Relaxed structures: In0.3125Al0.6875As0.8125Sb0.1875/GaAs0.375Sb0.625 on InP(001)

Each layer is strained to the substrate's lattice, and an alloy is one quasirandom cell.

A superlattice of the two layers (Al15As31Ga24In9Sb17), relaxed in r2SCAN:
96
Lattice="8.3226 0 0 0 8.3226 0 0 0 35.5963" pbc="T T T"
In 4.112 4.179 0.728
Al 4.112 8.302 0.736
In 0.042 0.006 0.774
In 0.048 4.151 0.766
As 6.136 8.201 2.172
As 6.236 4.277 2.26
As 2.179 8.296 2.305
As 2.084 4.182 2.396
Al 2.014 2.06 3.638
In 6.279 2.058 3.643
Al 6.221 6.259 3.715
Al 2.096 6.257 3.755
As 8.315 6.256 5.105
As 0.098 2.066 5.152
Sb 4.052 2.079 5.243
As 4.167 6.245 5.175
Al 0.027 4.165 6.502
Al 0.025 8.317 6.51
Al 4.14 4.266 6.663
Al 4.138 8.218 6.667
As 6.291 0.074 7.889
As 6.286 4.086 7.899
As 2.036 4.185 8.004
As 2.026 8.296 7.994
Al 6.328 2.071 9.348
Al 2 2.07 9.376
Al 1.98 6.248 9.381
In 6.311 6.248 9.401
As 8.316 2.083 10.807
Sb 4.176 1.991 10.913
As 0.102 6.239 10.887
Sb 4.051 6.323 10.991
In 0.025 4.165 12.438
In 0.02 8.319 12.434
Al 4.142 0.01 12.659
In 4.144 4.14 12.654
As 6.21 8.214 14.003
As 2.109 0.002 14.067
As 6.313 4.272 14.096
As 2.009 4.162 14.16
Al 1.975 2.063 15.431
In 6.366 2.059 15.493
Al 2.067 6.261 15.485
Al 6.261 6.264 15.539
As 4.127 6.249 16.898
As 0.041 6.269 16.92
As 0.148 2.061 17.041
Sb 4.056 2.082 16.983
Ga 0.119 4.2 18.348
Ga 4.056 4.27 18.396
Ga 4.055 8.222 18.402
Ga 0.119 8.29 18.388
Sb 6.251 4.181 19.83
Sb 6.244 8.307 19.845
As 2.084 4.196 19.866
As 2.091 8.292 19.882
Ga 2.094 2.084 21.261
Ga 2.129 6.241 21.279
Ga 6.236 2.085 21.39
Ga 6.183 6.241 21.403
As 0.024 2.083 22.719
As 4.14 2.084 22.722
As 4.132 6.241 22.745
Sb 0.022 6.243 22.852
Ga 4.15 0.007 24.119
Ga 4.15 4.157 24.117
Ga 0.01 0.147 24.244
Ga 0.01 4.018 24.244
Sb 2.116 0.047 25.763
Sb 6.207 0.045 25.771
Sb 2.118 4.115 25.757
Sb 6.205 4.117 25.766
Ga 2.075 6.238 27.257
Ga 6.25 6.239 27.308
Ga 2.186 2.085 27.384
Ga 6.126 2.085 27.426
Sb 0.024 2.094 28.883
As 4.126 2.085 28.863
Sb 0.035 6.23 28.885
Sb 4.132 6.24 28.852
Ga 4.082 0.114 30.322
Ga 4.081 4.049 30.335
Ga 0.108 0.007 30.448
Ga 0.102 4.155 30.499
As 2.139 0.048 31.839
Sb 6.21 0.047 31.859
As 2.156 4.115 31.88
Sb 6.186 4.115 31.906
Ga 2.22 6.262 33.166
Ga 2.111 2.06 33.346
Ga 6.058 6.263 33.366
Ga 6.229 2.058 33.524
Sb 0.034 6.243 34.597
As 0.048 2.075 34.773
As 4.075 6.341 34.802
As 4.123 1.98 34.86
